Relaxed structures: P3121 IrGe4(0001) on Pnma TiSi(001)

2 cells of IrGe4(0001) on 3 of TiSi(001), with [11-20] along [100]; the film is strained by +4.7% and +1.2% in the plane and −2.1% along its normal. The learned potential PET-MAD placed the film on the substrate, for up to three pairs of terminations. DFT then relaxed up to 6 Å on each side of the interface, with the rest of the substrate held and the rest of the film rigid, and the same atoms of each slab alone.

The interface (40 Ge, 10 Ir, 30 Si and 30 Ti atoms), relaxed in r2SCAN+rVV10:
110
Lattice="0 6.4998 0 -10.8808 0 0 0 0 38.4" pbc="T T F"
Si -8.162 0.216 7.083
Si -4.535 0.216 7.083
Si -0.908 0.216 7.083
Ti -9.977 1.908 7.181
Ti -6.35 1.908 7.181
Ti -2.723 1.908 7.181
Si -8.163 3.554 8.008
Si -4.536 3.554 8.008
Si -0.909 3.554 8.008
Ti -9.976 5.382 8.243
Ti -6.349 5.382 8.243
Ti -2.722 5.382 8.243
Ti -8.162 1.163 9.531
Ti -4.535 1.163 9.531
Ti -0.908 1.163 9.531
Si -9.975 2.981 9.566
Si -6.348 2.981 9.566
Si -2.721 2.981 9.566
Si -9.975 6.213 10.642
Si -6.348 6.213 10.642
Si -2.721 6.213 10.642
Ti -8.161 4.403 10.691
Ti -4.534 4.403 10.691
Ti -0.907 4.403 10.691
Ti -9.974 2.107 11.979
Ti -6.347 2.107 11.979
Ti -2.72 2.107 11.979
Si -8.161 0.286 12.061
Si -4.534 0.286 12.061
Si -0.907 0.286 12.061
Si -8.161 3.536 13.111
Si -4.534 3.536 13.111
Si -0.907 3.536 13.111
Ti -9.977 5.349 13.191
Ti -2.722 5.335 13.162
Ti -6.348 5.357 13.198
Ti -4.528 1.144 14.443
Ti -8.165 1.146 14.492
Ti -0.907 1.133 14.455
Si -2.72 2.963 14.54
Si -9.979 2.964 14.579
Si -6.343 2.96 14.565
Si -2.758 6.169 15.548
Ti -8.145 4.434 15.644
Si -9.95 6.206 15.614
Si -6.339 6.247 15.618
Ti -0.929 4.333 15.806
Ti -4.523 4.356 15.752
Si -0.956 0.259 16.891
Ti -2.677 2.096 16.916
Si -4.484 0.353 17.041
Ti -9.989 2.093 17.011
Ti -6.374 2.122 16.983
Si -8.178 0.253 17.19
Si -8.241 3.616 18.017
Ti -6.133 5.226 18.021
Ti -2.74 5.28 18.127
Ti -10.174 5.424 18.22
Si -4.459 3.328 18.259
Si -0.897 3.417 18.403
Ge -1.006 0.736 19.268
Ge -6.66 0.783 19.496
Ir -2.728 2.49 19.741
Ge -6.518 3.23 19.843
Ir -8.068 5.272 19.849
Ge -4.151 0.161 20.008
Ge -9.746 3.247 19.983
Ge -2.295 4.831 20.804
Ge -9.894 0.074 21.011
Ge -4.538 3.166 21.347
Ge -1.544 2.063 21.942
Ge -6.99 5.383 22.091
Ir -9.954 2.266 22.25
Ir -4.406 5.461 22.341
Ge -0.097 4.679 22.477
Ge -5.203 1.261 22.832
Ge -8.06 0.94 23.293
Ge -2.64 0.408 23.514
Ge -8.175 3.669 23.515
Ge -2.614 4.017 23.488
Ge -10.68 1.301 24.452
Ge -5.32 4.55 24.483
Ir -6.392 2.236 24.789
Ir -0.952 5.486 24.789
Ge -3.866 2.042 25.154
Ge -9.307 5.292 25.154
Ge -0.577 3.233 26.041
Ge -6.018 6.483 26.041
Ge -8.507 1.409 26.063
Ge -3.066 4.659 26.063
Ge -1.258 0.173 27.017
Ge -6.698 3.423 27.017
Ir -2.627 2.411 27.316
Ir -8.067 5.661 27.316
Ge -4.051 0.316 27.684
Ge -9.492 3.566 27.684
Ge -7.65 1.399 28.633
Ge -2.209 4.649 28.633
Ge -4.698 3.224 28.711
Ge -10.139 6.474 28.711
Ge -1.278 2.006 29.436
Ge -6.718 5.256 29.436
Ir -9.729 2.291 29.728
Ir -4.289 5.541 29.728
Ge -5.388 1.275 30.331
Ge -10.828 4.525 30.331
Ge -2.896 0.866 31.171
Ge -8.336 4.116 31.171
Ge -7.918 1.521 31.349
Ge -2.477 4.771 31.349

The strained slab of P3121 IrGe4(0001) alone (40 Ge and 10 Ir atoms), relaxed in r2SCAN+rVV10:
50
Lattice="0 6.4998 0 -10.8808 0 0 0 0 25.6" pbc="T T F"
Ge -6.579 3.582 6.658
Ge -6.957 1.121 7.164
Ge -1.36 0.335 7.289
Ir -8.034 5.483 7.421
Ir -2.761 2.299 7.551
Ge -4.445 0.573 7.817
Ge -8.766 3.27 8.084
Ge -2.41 4.701 8.236
Ge -9.973 0.018 8.518
Ge -4.837 3.336 8.517
Ge -1.497 2.042 9.569
Ge -6.951 5.378 9.554
Ir -4.412 5.488 9.794
Ir -9.92 2.231 9.871
Ge -0.093 4.602 10.052
Ge -5.492 1.351 10.16
Ge -8.107 0.811 10.885
Ge -2.62 4.058 10.943
Ge -2.71 0.41 11.073
Ge -8.156 3.661 11.083
Ge -10.736 1.305 12.037
Ge -5.281 4.574 11.995
Ir -6.407 2.249 12.305
Ir -0.967 5.499 12.305
Ge -3.881 2.055 12.671
Ge -9.322 5.305 12.671
Ge -8.522 1.422 13.579
Ge -0.592 3.246 13.557
Ge -3.081 4.672 13.579
Ge -6.033 6.496 13.557
Ge -1.273 0.186 14.534
Ge -6.713 3.436 14.534
Ir -2.642 2.424 14.833
Ir -8.082 5.674 14.833
Ge -4.066 0.329 15.201
Ge -9.507 3.579 15.201
Ge -7.665 1.413 16.149
Ge -2.225 4.663 16.149
Ge -4.713 3.237 16.227
Ge -10.154 6.487 16.227
Ge -1.293 2.019 16.952
Ge -6.733 5.269 16.952
Ir -9.744 2.304 17.244
Ir -4.304 5.554 17.244
Ge -5.403 1.288 17.848
Ge -10.843 4.538 17.848
Ge -2.911 0.879 18.687
Ge -8.352 4.129 18.687
Ge -7.933 1.534 18.866
Ge -2.492 4.784 18.866

The interface (40 Ge, 10 Ir, 30 Si and 30 Ti atoms), relaxed in r2SCAN+rVV10:
110
Lattice="0 6.4998 0 -10.8808 0 0 0 0 38.4" pbc="T T F"
Si -8.162 0.216 6.951
Si -4.535 0.216 6.951
Si -0.908 0.216 6.951
Ti -9.977 1.908 7.049
Ti -6.35 1.908 7.049
Ti -2.723 1.908 7.049
Si -8.163 3.554 7.876
Si -4.536 3.554 7.876
Si -0.909 3.554 7.876
Ti -9.976 5.382 8.111
Ti -6.349 5.382 8.111
Ti -2.722 5.382 8.111
Ti -8.162 1.163 9.399
Ti -4.535 1.163 9.399
Ti -0.908 1.163 9.399
Si -9.975 2.981 9.434
Si -6.348 2.981 9.434
Si -2.721 2.981 9.434
Si -9.975 6.213 10.51
Si -6.348 6.213 10.51
Si -2.721 6.213 10.51
Ti -8.161 4.403 10.559
Ti -4.534 4.403 10.559
Ti -0.907 4.403 10.559
Ti -9.974 2.107 11.847
Ti -6.347 2.107 11.847
Ti -2.72 2.107 11.847
Si -8.161 0.286 11.929
Si -4.534 0.286 11.929
Si -0.907 0.286 11.929
Si -8.161 3.536 12.979
Si -4.534 3.536 12.979
Si -0.907 3.536 12.979
Ti -6.349 5.35 13.048
Ti -9.976 5.357 13.07
Ti -2.718 5.356 13.063
Ti -8.16 1.147 14.339
Ti -4.526 1.152 14.336
Ti -0.905 1.155 14.357
Si -9.979 2.96 14.449
Si -6.34 2.97 14.426
Si -2.719 2.968 14.423
Si -6.299 6.21 15.448
Ti -8.168 4.431 15.491
Ti -0.925 4.425 15.523
Si -10.035 6.226 15.503
Si -2.701 6.255 15.488
Ti -4.506 4.411 15.556
Si -8.16 0.22 16.766
Ti -6.389 2.081 16.808
Ti -2.698 2.144 16.838
Ti -9.936 2.118 16.887
Si -4.525 0.334 16.955
Si -0.896 0.322 17.094
Si -8.065 3.603 17.856
Ti -2.758 5.227 17.886
Si -4.659 3.448 17.997
Si -0.774 3.601 17.962
Ti -6.296 5.381 18.054
Ti -9.829 5.444 18.188
Ge -7.791 0.871 19.027
Ge -2.633 2.93 19.376
Ge -3.212 0.18 19.885
Ge -8.711 3.352 20.116
Ir -9.922 1.133 20.239
Ir -4.506 4.38 20.224
Ge -0.569 3.011 20.733
Ge -5.918 6.353 20.676
Ge -9.698 5.364 21.252
Ge -1.177 0.248 21.402
Ge -4.205 2.047 21.392
Ge -6.585 3.528 21.468
Ge -3.387 4.776 22.423
Ge -8.854 1.431 22.466
Ir -6.311 1.274 22.69
Ir -0.849 4.542 22.679
Ge -2.046 2.178 23.02
Ge -7.453 5.421 23.008
Ge -4.59 2.8 23.985
Ge -10.036 3.132 24.003
Ge -10.022 6.02 23.951
Ge -4.59 6.377 24.01
Ge -7.208 2.222 24.871
Ge -1.768 5.472 24.871
Ir -2.854 1.311 25.242
Ir -8.294 4.561 25.242
Ge -0.328 1.506 25.608
Ge -5.769 4.755 25.608
Ge -7.932 0.303 26.484
Ge -4.988 2.112 26.53
Ge -2.492 3.553 26.484
Ge -10.428 5.362 26.53
Ge -3.135 0.047 27.444
Ge -8.575 3.297 27.444
Ir -9.975 1.144 27.764
Ir -4.535 4.394 27.764
Ge -0.567 3.189 28.194
Ge -6.007 6.439 28.194
Ge -4.05 1.995 29.017
Ge -9.49 5.245 29.017
Ge -1.164 0.314 29.127
Ge -6.604 3.564 29.127
Ge -8.711 1.159 29.988
Ge -3.271 4.409 29.988
Ir -6.215 1.33 30.182
Ir -0.775 4.58 30.182
Ge -1.714 2.305 30.78
Ge -7.154 5.555 30.78
Ge -4.399 2.468 31.508
Ge -9.839 5.718 31.508

The strained slab of P3121 IrGe4(0001) alone (40 Ge and 10 Ir atoms), relaxed in r2SCAN+rVV10:
50
Lattice="0 6.4998 0 -10.8808 0 0 0 0 25.6" pbc="T T F"
Ge -2.958 2.818 6.642
Ge -8.398 6.068 6.643
Ge -3.274 0.047 7.313
Ge -8.714 3.296 7.313
Ir -9.959 1.158 7.772
Ir -4.519 4.408 7.772
Ge -0.773 2.951 8.114
Ge -6.213 6.202 8.113
Ge -1.214 0.224 8.784
Ge -4.274 2.028 8.765
Ge -6.654 3.474 8.784
Ge -9.714 5.278 8.766
Ge -8.835 1.505 9.86
Ge -3.395 4.755 9.86
Ir -6.311 1.288 10.115
Ir -0.871 4.537 10.115
Ge -2.074 2.19 10.461
Ge -7.514 5.44 10.46
Ge -4.586 2.78 11.38
Ge -10.027 6.03 11.38
Ge -10.075 3.124 11.451
Ge -4.634 6.374 11.451
Ge -7.225 2.19 12.309
Ge -1.784 5.44 12.309
Ir -2.87 1.279 12.681
Ir -8.311 4.529 12.681
Ge -0.345 1.474 13.046
Ge -5.785 4.723 13.046
Ge -7.949 0.271 13.923
Ge -2.508 3.521 13.923
Ge -5.005 2.08 13.969
Ge -10.445 5.33 13.969
Ge -3.151 0.015 14.883
Ge -8.591 3.265 14.883
Ir -9.992 1.112 15.202
Ir -4.551 4.362 15.202
Ge -0.583 3.157 15.633
Ge -6.024 6.407 15.633
Ge -4.066 1.963 16.456
Ge -9.507 5.213 16.456
Ge -1.18 0.282 16.566
Ge -6.621 3.532 16.566
Ge -8.728 1.127 17.426
Ge -3.287 4.377 17.426
Ir -6.232 1.298 17.62
Ir -0.791 4.548 17.62
Ge -1.73 2.273 18.219
Ge -7.171 5.523 18.219
Ge -4.415 2.436 18.946
Ge -9.856 5.686 18.946

The interface (40 Ge, 10 Ir, 30 Si and 30 Ti atoms), relaxed in r2SCAN+rVV10:
110
Lattice="0 6.4998 0 -10.8808 0 0 0 0 38.4" pbc="T T F"
Si -8.162 0.216 7.173
Si -4.535 0.216 7.173
Si -0.908 0.216 7.173
Ti -9.977 1.908 7.271
Ti -6.35 1.908 7.271
Ti -2.723 1.908 7.271
Si -8.163 3.554 8.098
Si -4.536 3.554 8.098
Si -0.909 3.554 8.098
Ti -9.976 5.382 8.333
Ti -6.349 5.382 8.333
Ti -2.722 5.382 8.333
Ti -8.162 1.163 9.621
Ti -4.535 1.163 9.621
Ti -0.908 1.163 9.621
Si -9.975 2.981 9.656
Si -6.348 2.981 9.656
Si -2.721 2.981 9.656
Si -9.975 6.213 10.732
Si -6.348 6.213 10.732
Si -2.721 6.213 10.732
Ti -8.161 4.403 10.781
Ti -4.534 4.403 10.781
Ti -0.907 4.403 10.781
Ti -9.974 2.107 12.069
Ti -6.347 2.107 12.069
Ti -2.72 2.107 12.069
Si -8.161 0.286 12.151
Si -4.534 0.286 12.151
Si -0.907 0.286 12.151
Si -8.161 3.536 13.201
Si -4.534 3.536 13.201
Si -0.907 3.536 13.201
Ti -9.974 5.348 13.276
Ti -6.347 5.347 13.274
Ti -2.722 5.343 13.263
Ti -4.549 1.129 14.538
Ti -8.158 1.139 14.57
Ti -0.902 1.137 14.558
Si -9.974 2.969 14.64
Si -2.724 2.963 14.628
Si -6.347 2.967 14.652
Si -9.963 6.21 15.69
Si -6.361 6.195 15.702
Si -2.737 6.204 15.665
Ti -8.165 4.362 15.845
Ti -0.911 4.388 15.793
Ti -4.537 4.335 15.86
Ti -9.99 2.148 17.028
Ti -6.343 2.11 17.046
Ti -2.727 2.075 16.971
Si -4.562 0.31 17.133
Si -0.885 0.295 17.144
Si -8.177 0.307 17.208
Ti -2.767 5.342 18.144
Si -1.055 3.428 18.223
Ti -6.295 5.181 18.166
Ti -10.019 5.262 18.21
Si -8.133 3.373 18.335
Si -4.45 3.303 18.497
Ge -2.409 1.327 19.522
Ge -7.987 6.12 19.776
Ge -4.667 6.422 19.795
Ge -10.118 3.072 19.882
Ge -7.023 2.159 20.343
Ge -1.464 5.021 20.319
Ir -4.543 2.224 20.806
Ir -9.988 5.413 21.004
Ge -0.28 1.157 21.217
Ge -5.505 4.546 21.253
Ge -8.159 3.917 22.039
Ge -2.763 3.618 22.065
Ge -2.855 0.781 22.168
Ge -8.3 0.326 22.332
Ge -5.482 1.325 23.01
Ge -0.006 4.548 23.137
Ir -1.059 2.217 23.42
Ir -6.496 5.467 23.418
Ge -9.422 2.106 23.747
Ge -3.942 5.255 23.725
Ge -3.201 1.391 24.69
Ge -6.152 3.216 24.668
Ge -8.641 4.641 24.69
Ge -0.712 6.465 24.668
Ge -6.838 0.247 25.578
Ge -1.398 3.497 25.578
Ir -8.222 2.407 25.957
Ir -2.781 5.657 25.957
Ge -9.629 0.248 26.333
Ge -4.189 3.498 26.333
Ge -10.305 3.23 27.195
Ge -4.865 6.48 27.195
Ge -2.421 1.354 27.349
Ge -7.861 4.604 27.349
Ge -7.13 2.06 28.294
Ge -1.689 5.31 28.294
Ir -4.563 2.228 28.396
Ir -10.004 5.478 28.396
Ge -0.169 1.254 28.682
Ge -5.61 4.503 28.682
Ge -8.146 0.135 29.698
Ge -2.705 3.385 29.698
Ge -4.951 0.76 30.278
Ge -10.391 4.01 30.278
Ge -2.395 0.225 30.555
Ge -7.836 3.475 30.555
Ir -0.896 2.108 30.779
Ir -6.337 5.358 30.779
Ge -9.452 1.622 31.296
Ge -4.012 4.872 31.296

The strained slab of P3121 IrGe4(0001) alone (40 Ge and 10 Ir atoms), relaxed in r2SCAN+rVV10:
50
Lattice="0 6.4998 0 -10.8808 0 0 0 0 25.6" pbc="T T F"
Ge -3.149 0.715 6.806
Ge -8.06 0.091 7.062
Ge -9.759 3.327 7.306
Ge -5.427 6.261 7.26
Ge -1.524 5.396 8.014
Ge -7.074 2.154 8.093
Ir -4.609 2.009 8.48
Ir -9.907 5.539 8.47
Ge -10.793 1.385 8.793
Ge -5.377 4.377 8.908
Ge -2.777 3.595 9.503
Ge -2.689 0.683 9.553
Ge -8.235 3.951 9.558
Ge -8.182 0.385 9.777
Ge -0.05 4.596 10.532
Ge -5.431 1.216 10.624
Ir -1.096 2.232 10.89
Ir -6.514 5.385 10.947
Ge -9.423 2.15 11.222
Ge -3.902 5.296 11.18
Ge -3.219 1.377 12.184
Ge -6.171 3.201 12.162
Ge -8.66 4.627 12.184
Ge -0.73 6.451 12.162
Ge -6.857 0.233 13.072
Ge -1.416 3.482 13.072
Ir -8.24 2.392 13.45
Ir -2.8 5.642 13.45
Ge -9.648 0.233 13.826
Ge -4.207 3.483 13.826
Ge -10.324 3.215 14.689
Ge -4.883 6.465 14.689
Ge -2.439 1.339 14.842
Ge -7.88 4.589 14.842
Ge -7.148 2.045 15.788
Ge -1.708 5.295 15.788
Ir -4.582 2.214 15.889
Ir -10.022 5.464 15.889
Ge -0.188 1.239 16.175
Ge -5.628 4.489 16.175
Ge -8.164 0.12 17.191
Ge -2.724 3.37 17.191
Ge -4.969 0.746 17.771
Ge -10.41 3.996 17.771
Ge -2.414 0.21 18.049
Ge -7.854 3.46 18.049
Ir -0.915 2.093 18.273
Ir -6.355 5.343 18.273
Ge -9.471 1.608 18.79
Ge -4.03 4.857 18.79
